Relaxed crystal structures

ScP (F-43m), relaxed in r2SCAN:
{"group": "F-43m", "cell": {"a": 5.923}, "sites": [["Sc", "4a", 0, 0, 0], ["P", "4c", 0.25, 0.25, 0.25]]}
